Relaxed point defects in Ni4B3 (Pnma)

Each is one defect in a periodic cell, named by the atoms that it adds and removes. Nearby atoms may have rearranged, and its site needn't be the most stable one. Unless it was free, the lattice is the bulk crystal's, which may come from another functional.

One interstitial B atom (B49Ni64), relaxed in r2SCAN with the lattice free:
113
Lattice="0.0337 -5.9709 -6.5341 -11.8966 5.9709 0.0615 -23.7932 23.8837 0.1231" pbc="T T T"
B -5.424 -0.779 -6.398
Ni -13.63 3.7 -6.405
Ni -13.652 6.714 -6.388
Ni -22.014 11.149 -6.414
Ni -22.014 14.22 -6.414
Ni -25.519 18.656 -6.365
B -17.321 8.235 -6.336
B -17.346 11.215 -6.343
Ni -25.526 15.699 -6.344
B -29.243 20.125 -6.282
B -12.16 2.228 -6.049
B -12.178 5.203 -6.026
B -24.075 14.195 -5.965
B -24.057 17.17 -5.987
Ni -15.414 5.184 -5.697
Ni -15.414 8.243 -5.697
Ni -27.328 17.191 -5.635
Ni -27.328 20.12 -5.635
Ni -7.366 -0.848 -5.494
Ni -7.366 2.334 -5.494
B -8.911 0.743 -5.36
B -8.996 3.714 -5.257
Ni -19.298 11.177 -5.328
Ni -19.298 14.192 -5.328
B -20.893 15.685 -5.195
B -20.875 12.685 -5.123
Ni -17.133 6.714 -4.904
Ni -17.204 9.737 -4.851
Ni -11.26 3.688 -4.792
Ni -11.273 6.714 -4.802
Ni -17.238 12.685 -4.824
Ni -29.1 21.603 -4.789
Ni -23.157 15.71 -4.73
Ni -23.232 18.656 -4.749
B -3.035 -2.274 -4.47
B -14.911 6.714 -4.44
B -14.931 9.731 -4.408
Ni -13.337 5.205 -4.292
Ni -13.337 8.223 -4.292
B -26.857 18.656 -4.324
Ni -25.256 17.164 -4.231
Ni -25.256 20.147 -4.231
Ni -9.499 5.204 -3.966
Ni -9.454 2.14 -3.929
Ni -21.396 14.195 -3.904
Ni -21.351 17.258 -3.868
Ni -7.369 0.743 -3.746
B -6.128 2.281 -3.718
B -18.13 11.191 -3.595
B -18.13 14.179 -3.595
B -29.921 23.088 -3.595
Ni -7.678 3.734 -3.312
B -11.416 5.218 -3.335
B -11.416 8.21 -3.335
Ni -19.575 15.664 -3.25
B -23.341 17.163 -3.257
B -23.341 20.148 -3.257
Ni -4.111 -0.772 -3.241
Ni -16.007 8.229 -3.18
Ni -19.596 12.685 -3.229
B -12.359 6.714 -3.051
Ni -16.071 11.196 -3.133
Ni -27.968 20.145 -3.071
B -12.364 3.727 -3.041
B -24.261 15.671 -2.979
B -24.319 18.656 -3.002
B -5.504 0.743 -2.904
B -17.521 9.695 -2.779
B -17.531 12.685 -2.772
B -29.418 21.646 -2.717
Ni -14.265 6.714 -2.427
Ni -14.271 9.707 -2.412
Ni -26.167 21.634 -2.351
B -32.547 24.627 -2.408
Ni -26.191 18.656 -2.346
Ni -10.452 3.747 -2.082
Ni -10.426 6.714 -2.096
B -8.807 5.221 -2.031
B -20.704 14.178 -1.969
Ni -22.349 15.652 -2.02
Ni -22.524 18.656 -1.976
B -20.868 17.099 -1.805
Ni -6.561 2.161 -1.671
B -32.765 26.183 -1.743
Ni -12.489 5.228 -1.567
Ni -12.489 8.2 -1.567
Ni -18.427 11.184 -1.552
Ni -18.427 14.186 -1.552
Ni -24.425 17.15 -1.481
Ni -24.425 20.161 -1.481
Ni -30.354 23.208 -1.548
B -14.767 8.199 -1.139
B -14.773 11.183 -1.127
B -26.67 20.158 -1.065
B -26.664 23.141 -1.077
Ni -16.369 9.674 -1.041
Ni -16.368 12.685 -1.015
Ni -28.266 21.667 -0.979
Ni -28.266 24.627 -1
Ni -8.332 3.737 -0.751
Ni -8.308 6.714 -0.765
Ni -20.229 15.661 -0.689
Ni -20.266 18.656 -0.546
B -11.59 6.714 -0.34
B -11.601 9.686 -0.32
B -23.498 21.654 -0.258
B -6.406 3.688 -0.169
B -23.548 18.656 -0.224
B -18.293 12.685 -0.08
B -18.303 15.71 -0.107
B -30.22 24.627 0.002
Ni -10.108 5.246 0.053
Ni -10.108 8.182 0.053
